Relaxed structures from a DFT study of a vacancy of Pt in free-standing monolayer 1T-PtS2

They can include metastable forms and reference structures, such as a clean host or a free molecule. Learned potentials proposed many of the starting structures, and made any amorphous part.

A slab (Pt24S50, charge +2, net moment 2 μB), relaxed in r2SCAN+rVV10:
74
Lattice="17.6178 0 0 -8.8089 15.2574 0 0 0 18" pbc="T T F"
S 15.582 1.179 7.252
S 0.125 4.14 7.613
S 5.29 13.084 7.614
S 12.341 0.975 7.651
S 10.592 4.059 7.736
S 14.138 4.087 7.651
S 5.313 7.108 7.742
S -1.759 7.154 7.716
S 1.779 7.166 7.738
S 3.496 10.139 7.738
S 1.737 13.209 7.716
S 8.784 0.989 7.772
S 7.059 4.04 7.77
S 3.591 4.126 7.764
S 8.843 7.129 7.77
S 12.347 7.16 7.773
S 7.035 10.09 7.765
S -3.575 10.238 7.808
S -0.035 10.196 7.762
S -1.842 13.239 7.808
S 5.136 1.008 7.891
S 10.506 10.311 7.891
S -5.425 13.307 7.988
S 1.409 1.01 8.215
S 8.642 13.537 8.216
Pt -1.669 2.975 8.711
Pt 5.401 15.22 8.712
Pt 12.388 3.023 8.901
Pt 0.018 6.128 8.94
Pt 3.514 12.184 8.94
Pt 7.012 0.017 9.048
Pt 8.836 3.036 9
Pt 1.84 3.191 9
Pt -3.494 6.083 8.951
Pt 3.548 6.148 9
Pt 7.073 6.091 8.997
Pt 10.601 6.092 9
Pt 5.261 9.116 9
Pt -1.792 9.172 9
Pt 1.736 9.173 9.003
Pt 12.303 9.181 9.049
Pt 6.969 12.074 9.001
Pt -0.027 12.228 9
Pt 1.797 15.247 8.951
Pt 5.295 3.081 9.06
Pt 8.792 9.136 9.061
Pt -3.579 12.241 9.099
Pt 3.408 0.044 9.288
Pt 10.478 12.289 9.289
S 0.167 1.727 9.784
S 7.4 14.254 9.785
S 14.234 1.957 10.012
S -1.697 4.953 10.109
S 3.673 14.256 10.109
S 10.651 2.024 10.192
S 12.384 5.026 10.192
S 8.845 5.068 10.238
S 1.775 5.174 10.235
S -3.538 8.104 10.227
S -0.033 8.135 10.23
S 5.218 11.138 10.236
S 1.75 11.224 10.23
S 0.025 14.275 10.227
S 7.072 2.055 10.283
S 5.314 5.125 10.262
S 7.03 8.098 10.263
S 10.569 8.11 10.284
S 3.496 8.156 10.258
S -5.329 11.176 10.349
S -1.783 11.204 10.264
S -3.532 14.289 10.349
S 3.519 2.18 10.386
S 8.684 11.125 10.387
S -6.773 14.085 10.748

A slab (Pt24S50, charge +2), relaxed in r2SCAN+rVV10:
74
Lattice="17.6178 0 0 -8.8089 15.2574 0 0 0 18" pbc="T T F"
S 15.598 1.168 7.28
S 0.117 4.131 7.617
S 5.293 13.095 7.619
S 12.357 0.974 7.665
S 14.146 4.074 7.664
S -1.76 7.148 7.711
S 5.32 7.103 7.749
S 1.779 7.163 7.731
S 3.499 10.141 7.732
S 1.742 13.213 7.712
S 8.792 0.989 7.783
S 7.066 4.037 7.779
S 3.588 4.126 7.763
S 10.601 4.054 7.75
S 8.849 7.124 7.78
S 12.351 7.153 7.782
S 7.032 10.092 7.765
S -3.588 10.243 7.791
S -0.044 10.2 7.757
S -1.853 13.248 7.791
S 5.132 1.019 7.876
S 10.494 10.308 7.877
S -5.436 13.312 7.962
S 1.396 1.01 8.207
S 8.636 13.548 8.208
Pt -1.664 2.967 8.733
Pt 5.41 15.219 8.734
Pt 12.402 3.014 8.912
Pt 0.017 6.123 8.936
Pt 3.517 12.186 8.937
Pt 7 0.023 9.037
Pt 8.844 3.027 9.015
Pt 1.837 3.186 8.998
Pt -3.483 6.076 8.96
Pt 3.548 6.148 8.998
Pt 7.077 6.088 9.009
Pt 10.612 6.089 9.016
Pt 5.261 9.115 8.999
Pt -1.803 9.175 8.982
Pt 1.732 9.175 8.988
Pt 12.292 9.188 9.038
Pt 6.972 12.078 9
Pt -0.036 12.237 8.982
Pt 1.808 15.24 8.961
Pt 5.291 3.077 9.061
Pt 8.792 9.14 9.062
Pt -3.593 12.249 9.086
Pt 3.398 0.044 9.265
Pt 10.473 12.296 9.267
S 0.174 1.716 9.792
S 7.412 14.253 9.793
S 14.244 1.951 10.037
S -1.685 4.956 10.122
S 3.677 14.244 10.123
S 10.662 2.016 10.207
S 12.397 5.021 10.207
S 8.853 5.063 10.24
S 1.777 5.173 10.233
S -3.542 8.11 10.215
S -0.04 8.14 10.218
S 3.489 8.16 10.249
S 5.22 11.137 10.235
S -1.792 11.209 10.247
S 1.742 11.226 10.218
S 0.017 14.275 10.215
S 7.067 2.051 10.286
S 5.311 5.123 10.266
S 7.03 8.101 10.267
S 10.569 8.116 10.287
S -5.337 11.189 10.334
S -3.548 14.289 10.334
S 3.516 2.169 10.38
S 8.692 11.132 10.382
S -6.789 14.095 10.72

A slab (Pt24S50), relaxed in r2SCAN+rVV10:
74
Lattice="17.6178 0 0 -8.8089 15.2574 0 0 0 18" pbc="T T F"
S 15.584 1.18 7.24
S 0.115 4.137 7.63
S 5.289 13.097 7.629
S 12.354 0.972 7.677
S 14.149 4.08 7.677
S -1.765 7.146 7.72
S 5.322 7.104 7.749
S 1.787 7.161 7.727
S 3.506 10.137 7.727
S -0.03 10.194 7.739
S 1.742 13.22 7.719
S 8.8 1.007 7.768
S 7.071 4.048 7.784
S 3.598 4.126 7.769
S 10.597 4.058 7.755
S 8.843 7.117 7.783
S 12.341 7.14 7.769
S 7.04 10.086 7.769
S -3.58 10.235 7.797
S -1.841 13.248 7.797
S 5.165 1.033 7.857
S 10.502 10.275 7.857
S -5.435 13.315 7.985
S 1.416 1.005 8.223
S 8.651 13.537 8.222
Pt -1.664 2.977 8.732
Pt 5.404 15.218 8.731
Pt 12.4 3.018 8.916
Pt 0.018 6.13 8.94
Pt 3.514 12.185 8.939
Pt 7.009 0.017 9.038
Pt 8.842 3.037 9.016
Pt 1.837 3.183 9.001
Pt -3.49 6.079 8.963
Pt 3.548 6.146 9.001
Pt 7.075 6.092 9.014
Pt 10.604 6.089 9.017
Pt 5.265 9.119 9
Pt -1.791 9.176 8.984
Pt 1.738 9.174 8.988
Pt 12.303 9.186 9.038
Pt 6.976 12.082 9
Pt -0.029 12.228 8.984
Pt 1.804 15.248 8.962
Pt 5.3 3.081 9.061
Pt 8.795 9.135 9.061
Pt -3.587 12.247 9.085
Pt 3.409 0.048 9.269
Pt 10.477 12.288 9.269
S 0.162 1.729 9.778
S 7.398 14.261 9.777
S 14.248 1.951 10.015
S -1.688 4.99 10.144
S 3.648 14.233 10.143
S 10.654 2.018 10.203
S 12.393 5.03 10.203
S 1.773 5.179 10.232
S -3.528 8.125 10.232
S -0.03 8.148 10.218
S 5.215 11.14 10.231
S -1.784 11.207 10.246
S 1.742 11.218 10.217
S 0.013 14.258 10.232
S 7.071 2.045 10.281
S 5.308 5.128 10.274
S 8.843 5.071 10.262
S 7.026 8.105 10.274
S 10.578 8.119 10.281
S 3.491 8.161 10.252
S -5.336 11.185 10.323
S -3.541 14.294 10.324
S 3.524 2.168 10.372
S 8.698 11.129 10.371
S -6.771 14.086 10.76

A slab (Pt24S50, charge +1, net moment 1 μB), relaxed in r2SCAN+rVV10:
74
Lattice="17.6178 0 0 -8.8089 15.2574 0 0 0 18" pbc="T T F"
S 15.628 1.151 7.267
S 0.118 4.134 7.619
S 5.291 13.093 7.62
S 12.348 0.972 7.66
S 10.591 4.06 7.742
S 14.143 4.083 7.66
S -1.762 7.149 7.716
S 5.316 7.106 7.747
S 1.783 7.162 7.73
S 3.501 10.137 7.731
S 1.739 13.213 7.717
S 8.788 0.996 7.772
S 7.062 4.044 7.778
S 3.59 4.123 7.767
S 8.84 7.125 7.778
S 12.343 7.153 7.772
S 7.036 10.092 7.769
S -3.579 10.237 7.806
S -0.034 10.195 7.751
S -1.844 13.242 7.806
S 5.147 1.019 7.875
S 10.502 10.294 7.876
S -5.429 13.309 7.987
S 1.403 1.002 8.216
S 8.645 13.545 8.217
Pt -1.669 2.975 8.722
Pt 5.4 15.22 8.723
Pt 12.393 3.02 8.902
Pt 0.018 6.126 8.937
Pt 3.515 12.183 8.938
Pt 7.009 0.017 9.045
Pt 8.837 3.036 9.008
Pt 1.835 3.182 8.999
Pt -3.492 6.08 8.954
Pt 3.547 6.146 8.999
Pt 7.072 6.091 9.006
Pt 10.601 6.091 9.008
Pt 5.263 9.118 9
Pt -1.792 9.173 8.992
Pt 1.737 9.172 8.993
Pt 12.301 9.184 9.046
Pt 6.974 12.082 9.001
Pt -0.028 12.227 8.992
Pt 1.8 15.247 8.955
Pt 5.294 3.08 9.062
Pt 8.791 9.137 9.063
Pt -3.584 12.244 9.098
Pt 3.408 0.043 9.278
Pt 10.478 12.288 9.279
S 0.164 1.718 9.783
S 7.406 14.261 9.784
S 14.238 1.955 10.013
S -1.693 4.97 10.124
S 3.661 14.244 10.125
S 10.652 2.021 10.194
S 12.388 5.026 10.193
S 8.843 5.069 10.249
S 1.773 5.172 10.231
S -3.534 8.11 10.228
S -0.031 8.139 10.221
S 5.219 11.14 10.233
S 1.747 11.219 10.222
S 0.02 14.267 10.228
S 7.07 2.05 10.283
S 5.308 5.126 10.269
S 7.026 8.101 10.27
S 10.571 8.114 10.283
S 3.493 8.158 10.253
S -5.334 11.181 10.34
S -1.782 11.204 10.257
S -3.539 14.292 10.34
S 3.519 2.171 10.38
S 8.691 11.129 10.382
S -6.821 14.113 10.733

A slab (Pt24S50, charge +2, net moment 2 μB), relaxed in HSE06:
74
Lattice="17.6268 0 0 -8.8134 15.2653 0 0 0 18" pbc="T T F"
S 15.611 1.164 7.265
S 0.127 4.141 7.632
S 5.291 13.085 7.633
S 12.348 0.969 7.663
S 10.595 4.06 7.746
S 14.149 4.087 7.663
S -1.759 7.158 7.74
S 1.735 13.21 7.74
S 8.786 0.984 7.791
S 7.06 4.04 7.786
S 3.593 4.126 7.783
S 5.314 7.109 7.761
S 8.845 7.132 7.786
S 1.781 7.167 7.761
S 12.354 7.165 7.791
S 3.497 10.139 7.761
S 7.037 10.091 7.784
S -3.573 10.242 7.839
S -0.034 10.197 7.789
S -1.842 13.239 7.839
S 5.139 1.003 7.915
S 10.514 10.314 7.915
S -5.422 13.307 8.018
S 1.412 1.019 8.224
S 8.637 13.533 8.224
Pt -1.677 2.982 8.708
Pt 5.393 15.227 8.708
Pt 12.39 3.023 8.889
Pt -3.498 6.085 8.948
Pt 0.019 6.129 8.942
Pt 3.515 12.185 8.942
Pt 1.795 15.252 8.948
Pt 8.839 3.037 8.994
Pt 1.842 3.191 9
Pt 3.55 6.149 9
Pt 7.075 6.092 8.993
Pt 10.603 6.092 8.994
Pt 5.264 9.117 9.001
Pt -1.789 9.173 9.007
Pt 1.739 9.173 9.008
Pt 6.971 12.074 9
Pt -0.025 12.229 9.007
Pt 7.018 0.013 9.053
Pt 5.299 3.081 9.059
Pt 8.795 9.136 9.059
Pt 12.311 9.181 9.053
Pt -3.577 12.242 9.112
Pt 3.42 0.038 9.292
Pt 10.491 12.284 9.293
S 0.176 1.734 9.777
S 7.4 14.246 9.777
S 14.236 1.958 9.982
S -1.701 4.952 10.086
S 3.675 14.263 10.086
S 10.656 2.027 10.162
S 12.386 5.024 10.162
S 5.316 5.126 10.24
S 8.847 5.069 10.212
S 1.776 5.175 10.217
S -3.541 8.101 10.21
S -0.031 8.134 10.215
S 7.032 8.098 10.241
S 3.5 8.156 10.24
S 5.22 11.14 10.217
S 1.754 11.226 10.215
S 0.028 14.282 10.21
S 7.078 2.056 10.26
S 10.572 8.108 10.261
S -5.335 11.178 10.338
S -1.781 11.205 10.255
S -3.535 14.297 10.337
S 3.523 2.18 10.368
S 8.687 11.124 10.368
S -6.798 14.102 10.735

A slab (Pt24S50, charge +2), relaxed in HSE06:
74
Lattice="17.6268 0 0 -8.8134 15.2653 0 0 0 18" pbc="T T F"
S 15.587 1.177 7.313
S 12.378 0.97 7.692
S 0.112 4.135 7.652
S 14.163 4.061 7.692
S -1.758 7.15 7.745
S 5.289 13.101 7.653
S 1.743 13.213 7.746
S 8.798 0.98 7.803
S 7.071 4.037 7.788
S 3.585 4.128 7.778
S 10.612 4.05 7.765
S 5.318 7.107 7.767
S 8.853 7.123 7.788
S 1.777 7.166 7.763
S 12.364 7.156 7.803
S 3.496 10.144 7.764
S 7.031 10.097 7.779
S -3.586 10.245 7.817
S -0.044 10.203 7.789
S -1.852 13.248 7.817
S 5.141 1.019 7.884
S 10.502 10.304 7.884
S -5.436 13.315 7.966
S 1.39 1.023 8.205
S 8.622 13.551 8.206
Pt -1.668 2.972 8.756
Pt 5.406 15.225 8.756
Pt 12.409 3.013 8.916
Pt 7.004 0.021 9.036
Pt 8.848 3.029 9.005
Pt 5.295 3.08 9.049
Pt 1.837 3.185 9
Pt -3.486 6.077 8.964
Pt 0.018 6.127 8.951
Pt 3.548 6.149 9
Pt 7.08 6.09 8.998
Pt 10.615 6.089 9.005
Pt 5.263 9.119 9.001
Pt 8.794 9.14 9.05
Pt -1.804 9.178 8.995
Pt 1.731 9.178 9.003
Pt 12.298 9.19 9.036
Pt 6.974 12.082 9.001
Pt -0.037 12.238 8.995
Pt 3.516 12.187 8.952
Pt 1.808 15.246 8.964
Pt -3.598 12.254 9.083
Pt 3.405 0.043 9.244
Pt 10.48 12.295 9.244
S 0.189 1.716 9.794
S 7.421 14.244 9.795
S 14.247 1.952 10.034
S -1.691 4.963 10.116
S 3.67 14.249 10.116
S 10.663 2.019 10.183
S 12.397 5.022 10.183
S 5.315 5.123 10.238
S 8.855 5.065 10.212
S 1.78 5.17 10.222
S -3.553 8.111 10.197
S -0.042 8.144 10.212
S 7.034 8.101 10.238
S 3.493 8.16 10.235
S 5.226 11.139 10.222
S -1.801 11.217 10.235
S 1.74 11.23 10.212
S 0.013 14.287 10.197
S 7.069 2.054 10.255
S 3.522 2.166 10.348
S 10.57 8.117 10.255
S 8.699 11.133 10.348
S -5.352 11.206 10.308
S -3.567 14.298 10.308
S -6.775 14.089 10.687

A slab (Pt24S50, charge +2), relaxed in HSE06:
74
Lattice="17.6268 0 0 -8.8134 15.2653 0 0 0 18" pbc="T T F"
S 15.615 1.163 7.271
S 0.126 4.141 7.638
S 5.291 13.087 7.636
S 12.348 0.97 7.668
S 14.148 4.088 7.669
S -1.758 7.157 7.746
S 1.736 13.21 7.746
S 8.786 0.984 7.797
S 7.059 4.04 7.792
S 3.592 4.125 7.789
S 10.594 4.06 7.751
S 5.313 7.109 7.767
S 8.844 7.131 7.791
S 1.781 7.167 7.766
S 12.355 7.164 7.797
S 3.497 10.14 7.766
S 7.037 10.091 7.787
S -3.572 10.241 7.844
S -0.033 10.196 7.795
S -1.842 13.239 7.844
S 5.139 1.003 7.918
S 10.515 10.313 7.917
S -5.42 13.306 8.018
S 1.411 1.019 8.225
S 8.638 13.533 8.221
Pt -1.679 2.982 8.714
Pt 5.392 15.228 8.712
Pt 12.39 3.024 8.894
Pt 0.019 6.128 8.948
Pt 3.516 12.185 8.946
Pt 8.839 3.037 8.999
Pt 1.841 3.189 9.005
Pt -3.497 6.085 8.954
Pt 3.55 6.148 9.006
Pt 7.075 6.092 8.998
Pt 10.603 6.093 8.999
Pt 5.264 9.117 9.005
Pt -1.789 9.173 9.012
Pt 1.739 9.173 9.013
Pt 6.972 12.076 9.002
Pt -0.025 12.229 9.012
Pt 1.796 15.252 8.954
Pt 7.018 0.013 9.057
Pt 5.298 3.08 9.064
Pt 8.795 9.137 9.062
Pt 12.311 9.181 9.056
Pt -3.576 12.242 9.116
Pt 3.421 0.037 9.293
Pt 10.492 12.283 9.292
S 0.176 1.729 9.781
S 7.404 14.248 9.777
S 14.235 1.958 9.988
S -1.7 4.951 10.092
S 3.677 14.263 10.091
S 10.656 2.027 10.167
S 12.386 5.024 10.167
S 5.316 5.125 10.245
S 8.847 5.069 10.217
S 1.776 5.173 10.222
S -3.541 8.101 10.215
S -0.031 8.134 10.22
S 7.033 8.099 10.245
S 3.5 8.156 10.245
S 5.223 11.141 10.22
S 1.755 11.226 10.22
S 0.028 14.282 10.215
S 7.077 2.055 10.265
S 10.572 8.109 10.265
S -5.336 11.179 10.341
S -1.781 11.206 10.26
S -3.536 14.297 10.341
S 3.522 2.178 10.371
S 8.688 11.126 10.37
S -6.809 14.107 10.729

A slab (Pt24S50, charge +1, net moment 1 μB), relaxed in HSE06:
74
Lattice="17.6268 0 0 -8.8134 15.2653 0 0 0 18" pbc="T T F"
S 15.621 1.157 7.3
S 12.364 0.962 7.698
S 0.113 4.136 7.662
S 14.16 4.074 7.698
S 5.286 13.096 7.661
S 8.792 0.989 7.797
S 7.064 4.041 7.798
S 3.591 4.123 7.791
S 10.6 4.055 7.766
S -1.759 7.147 7.753
S 5.316 7.105 7.773
S 8.844 7.124 7.798
S 1.785 7.16 7.765
S 12.351 7.153 7.796
S 3.503 10.136 7.765
S 7.036 10.09 7.791
S -3.576 10.236 7.83
S -0.031 10.193 7.784
S -1.841 13.242 7.83
S 1.742 13.212 7.753
S 5.148 1.013 7.899
S 10.508 10.297 7.898
S -5.428 13.31 7.998
S 1.396 1.016 8.219
S 8.628 13.545 8.216
Pt 5.394 15.224 8.75
Pt -1.676 2.979 8.75
Pt 12.399 3.016 8.912
Pt 7.015 0.012 9.047
Pt 8.842 3.033 9.008
Pt 1.837 3.181 9.008
Pt -3.494 6.078 8.966
Pt 0.018 6.127 8.957
Pt 3.549 6.144 9.01
Pt 7.076 6.09 9.007
Pt 10.606 6.088 9.008
Pt 5.265 9.117 9.01
Pt -1.792 9.173 9.003
Pt 1.738 9.171 9.008
Pt 12.309 9.181 9.047
Pt 6.975 12.08 9.008
Pt -0.028 12.227 9.003
Pt 3.514 12.183 8.957
Pt 1.8 15.249 8.966
Pt 5.298 3.077 9.062
Pt 8.796 9.136 9.062
Pt -3.584 12.244 9.095
Pt 3.415 0.038 9.272
Pt 10.486 12.286 9.269
S 0.18 1.719 9.787
S 7.413 14.247 9.785
S 14.24 1.953 10.009
S -1.699 4.986 10.13
S 3.645 14.241 10.13
S 10.654 2.02 10.179
S 12.39 5.025 10.179
S 8.847 5.067 10.227
S 1.777 5.169 10.227
S -3.541 8.115 10.215
S -0.033 8.143 10.218
S 3.497 8.156 10.245
S 5.223 11.139 10.227
S -1.789 11.208 10.244
S 1.743 11.219 10.218
S 0.013 14.271 10.215
S 7.074 2.047 10.262
S 5.314 5.122 10.251
S 7.033 8.099 10.251
S 10.576 8.112 10.262
S -5.341 11.188 10.318
S -3.547 14.293 10.32
S 3.524 2.165 10.361
S 8.699 11.129 10.36
S -6.832 14.118 10.7

A slab (Pt24S50, charge -1, net moment 1 μB), relaxed in r2SCAN+rVV10:
74
Lattice="17.6178 0 0 -8.8089 15.2574 0 0 0 18" pbc="T T F"
S 15.631 1.227 7.342
S 5.307 13.134 7.647
S 12.366 0.99 7.703
S 0.064 4.092 7.677
S 14.089 4.115 7.668
S -1.783 7.147 7.713
S 1.773 7.125 7.727
S 3.514 10.134 7.722
S -0.02 10.185 7.727
S 1.764 13.225 7.721
S 5.256 1.017 7.83
S 8.832 1.016 7.771
S 7.065 4.049 7.794
S 3.571 4.069 7.772
S 10.576 4.076 7.759
S 5.301 7.087 7.758
S 8.814 7.128 7.792
S 12.303 7.161 7.755
S 7.033 10.103 7.771
S -3.575 10.224 7.776
S 10.489 10.282 7.841
S -1.804 13.24 7.794
S 1.759 1 7.917
S -5.383 13.279 7.928
S 8.658 13.6 8.213
Pt -1.719 3.031 8.829
Pt 5.414 15.245 8.773
Pt 12.375 3.037 8.934
Pt -0.005 6.113 8.944
Pt 3.532 12.186 8.938
Pt 7.055 0.005 9.04
Pt 8.837 3.042 9.025
Pt 1.778 3.081 9
Pt -3.525 6.114 8.96
Pt 3.521 6.101 9
Pt 7.054 6.088 9.026
Pt 10.58 6.106 9.018
Pt 5.261 9.115 9
Pt -1.786 9.175 8.975
Pt 1.743 9.154 8.974
Pt 12.294 9.202 9.023
Pt 6.995 12.118 9
Pt -0.004 12.217 8.982
Pt 1.82 15.249 8.977
Pt 5.294 3.053 9.056
Pt 8.786 9.153 9.061
Pt -3.56 12.237 9.066
Pt 3.482 0.028 9.171
Pt 10.494 12.313 9.227
S 7.447 14.299 9.786
S -0.016 2.025 10.083
S 14.19 1.978 10.072
S 10.64 2.017 10.224
S -1.749 5.062 10.17
S 1.736 5.128 10.228
S 12.366 5.059 10.206
S -0.028 8.145 10.206
S 3.485 8.136 10.242
S -3.538 8.158 10.229
S 5.232 11.144 10.229
S -1.761 11.198 10.241
S 1.764 11.198 10.208
S 0.048 14.237 10.245
S 3.658 14.226 10.159
S 7.079 2.031 10.287
S 3.51 2.103 10.323
S 5.281 5.099 10.273
S 8.828 5.076 10.273
S 7.017 8.111 10.278
S 10.569 8.141 10.278
S -5.328 11.206 10.297
S -3.483 14.261 10.332
S 8.719 11.164 10.353
S -6.755 14.151 10.658

A slab (Pt24S50, charge -1, net moment 1 μB), relaxed in r2SCAN+rVV10:
74
Lattice="17.6178 0 0 -8.8089 15.2574 0 0 0 18" pbc="T T F"
S 15.571 1.185 7.242
S 0.106 4.109 7.635
S 5.306 13.115 7.634
S 12.328 0.989 7.663
S 14.12 4.091 7.663
S -1.774 7.139 7.704
S 1.788 7.146 7.716
S 3.517 10.14 7.716
S -0.027 10.19 7.722
S 1.741 13.228 7.703
S 8.792 1.018 7.768
S 3.6 4.108 7.773
S 7.058 4.052 7.801
S 10.575 4.069 7.758
S 5.319 7.103 7.759
S 8.831 7.123 7.801
S 12.326 7.138 7.768
S 7.054 10.09 7.772
S -3.58 10.229 7.794
S -1.837 13.247 7.794
S 5.173 1.029 7.865
S 10.507 10.267 7.864
S -5.41 13.298 7.984
S 1.426 0.938 8.223
S 8.712 13.557 8.222
Pt -1.685 2.983 8.739
Pt 5.385 15.23 8.738
Pt 12.384 3.025 8.912
Pt 0.012 6.119 8.924
Pt 3.518 12.191 8.923
Pt 7.013 0.012 9.041
Pt 8.83 3.04 9.026
Pt 1.807 3.133 9.001
Pt -3.498 6.081 8.958
Pt 3.537 6.129 9
Pt 7.064 6.096 9.031
Pt 10.593 6.094 9.026
Pt 5.272 9.134 8.999
Pt -1.785 9.169 8.972
Pt 1.744 9.167 8.968
Pt 12.307 9.182 9.041
Pt 7.002 12.13 9
Pt -0.022 12.222 8.972
Pt 1.796 15.251 8.957
Pt 5.291 3.072 9.076
Pt 8.797 9.144 9.076
Pt -3.575 12.238 9.087
Pt 3.423 0.033 9.262
Pt 10.494 12.28 9.261
S 0.097 1.706 9.778
S 7.382 14.325 9.778
S 14.218 1.965 10.017
S -1.698 4.996 10.135
S 3.635 14.234 10.135
S 10.646 2.016 10.205
S 12.389 5.034 10.205
S 1.755 5.174 10.228
S -3.517 8.125 10.231
S -0.023 8.14 10.198
S 3.489 8.16 10.24
S -1.766 11.194 10.24
S 1.75 11.211 10.198
S 5.208 11.155 10.227
S 0.017 14.245 10.23
S 7.068 2.035 10.296
S 5.292 5.123 10.283
S 8.836 5.073 10.277
S 7.021 8.117 10.283
S 10.583 8.123 10.295
S -5.31 11.172 10.336
S -3.519 14.274 10.336
S 3.503 2.148 10.366
S 8.703 11.154 10.365
S -6.761 14.077 10.758

A slab (Pt24S50, charge -1, net moment 3 μB), relaxed in r2SCAN+rVV10:
74
Lattice="17.6178 0 0 -8.8089 15.2574 0 0 0 18" pbc="T T F"
S 15.641 1.144 7.562
S 12.325 1.022 7.735
S 0.006 4.035 7.726
S 14.086 4.073 7.735
S -1.77 7.11 7.731
S 1.769 7.106 7.729
S -3.534 10.176 7.75
S 0.003 10.171 7.719
S 3.54 10.172 7.729
S 1.767 13.235 7.731
S 5.316 13.234 7.725
S 1.823 1.004 7.752
S 5.267 1.02 7.771
S 8.806 1.03 7.755
S 3.519 4.044 7.766
S 7.035 4.068 7.786
S 10.559 4.075 7.769
S 5.292 7.117 7.764
S 8.804 7.131 7.787
S 12.318 7.116 7.754
S 7.066 10.189 7.767
S 10.559 10.187 7.771
S -5.302 13.233 7.782
S -1.771 13.231 7.75
S 8.853 13.186 7.758
Pt 7.041 -0.001 9.003
Pt 10.577 0.002 8.989
Pt 14.137 0.011 8.957
Pt 1.731 2.999 8.998
Pt 5.269 3.041 9.028
Pt 12.338 3.048 8.99
Pt 15.868 3.008 8.957
Pt 8.804 3.052 9.019
Pt -0.001 6.083 8.964
Pt 3.516 6.09 8.994
Pt 7.042 6.106 9.026
Pt 10.568 6.106 9.019
Pt 14.096 6.097 8.989
Pt -5.287 9.16 9.003
Pt -1.759 9.151 8.972
Pt 1.767 9.151 8.964
Pt 5.293 9.168 8.995
Pt 8.81 9.174 9.029
Pt -7.059 12.25 9.042
Pt -3.528 12.209 9.003
Pt 0.005 12.206 8.972
Pt 3.54 12.216 8.964
Pt 7.076 12.258 8.999
Pt -5.329 15.247 9.04
S 10.579 2.027 10.242
S 14.109 2.025 10.213
S -1.751 5.075 10.223
S 1.745 5.071 10.225
S 12.343 5.082 10.242
S -3.509 8.143 10.237
S 0.006 8.128 10.204
S 3.518 8.14 10.225
S -1.749 11.182 10.222
S 1.773 11.189 10.204
S 5.289 11.211 10.225
S 0.003 14.226 10.238
S 3.54 14.236 10.223
S 6.993 14.258 10.242
S 3.494 2.025 10.271
S 7.043 2.023 10.261
S -0.043 2.09 10.254
S 5.269 5.086 10.261
S 8.806 5.087 10.271
S 10.579 8.146 10.261
S 7.039 8.151 10.261
S -5.275 11.182 10.26
S 8.803 11.22 10.271
S -3.514 14.236 10.259
S -6.829 14.114 10.438

A slab (Pt24S50, charge -1, net moment 1 μB), relaxed in HSE06:
74
Lattice="17.6268 0 0 -8.8134 15.2653 0 0 0 18" pbc="T T F"
S 15.573 1.187 7.264
S 12.337 0.984 7.691
S 0.105 4.113 7.661
S 14.131 4.09 7.692
S -1.774 7.142 7.73
S 1.789 7.147 7.741
S 3.519 10.142 7.739
S -0.027 10.193 7.746
S 5.305 13.118 7.657
S 1.741 13.232 7.728
S 8.798 1.015 7.792
S 3.604 4.112 7.789
S 7.064 4.052 7.821
S 10.583 4.067 7.782
S 5.322 7.104 7.779
S 8.836 7.121 7.82
S 12.335 7.138 7.792
S 7.056 10.086 7.786
S -3.581 10.232 7.814
S -1.838 13.251 7.814
S 5.182 1.032 7.878
S 10.513 10.261 7.878
S -5.414 13.303 8.002
S 1.41 0.942 8.238
S 8.708 13.57 8.234
Pt -1.689 2.986 8.745
Pt 5.383 15.235 8.742
Pt 12.39 3.023 8.917
Pt 0.013 6.123 8.931
Pt 3.519 12.194 8.928
Pt 7.016 0.012 9.039
Pt 8.835 3.04 9.027
Pt 1.808 3.135 9.002
Pt -3.5 6.083 8.964
Pt 3.539 6.131 9.002
Pt 7.068 6.096 9.031
Pt 10.599 6.094 9.028
Pt 5.274 9.136 9
Pt -1.786 9.173 8.976
Pt 1.745 9.17 8.972
Pt 12.312 9.184 9.04
Pt 7.005 12.132 8.997
Pt -0.023 12.227 8.975
Pt 1.795 15.255 8.962
Pt 5.293 3.073 9.073
Pt 8.8 9.144 9.072
Pt -3.578 12.243 9.085
Pt 3.427 0.032 9.256
Pt 10.501 12.281 9.256
S 0.106 1.697 9.765
S 7.397 14.324 9.759
S 14.227 1.962 9.998
S -1.699 5.005 10.125
S 3.63 14.235 10.122
S 10.65 2.015 10.189
S 12.394 5.034 10.19
S 1.757 5.18 10.215
S -3.522 8.129 10.212
S -0.023 8.146 10.183
S 3.491 8.163 10.223
S -1.771 11.2 10.222
S 1.749 11.215 10.182
S 5.208 11.155 10.211
S 0.013 14.252 10.211
S 7.07 2.035 10.274
S 3.506 2.148 10.341
S 5.293 5.124 10.263
S 8.839 5.074 10.257
S 7.023 8.12 10.262
S 10.587 8.125 10.274
S -5.319 11.178 10.31
S 8.706 11.155 10.339
S -3.527 14.284 10.309
S -6.762 14.08 10.736
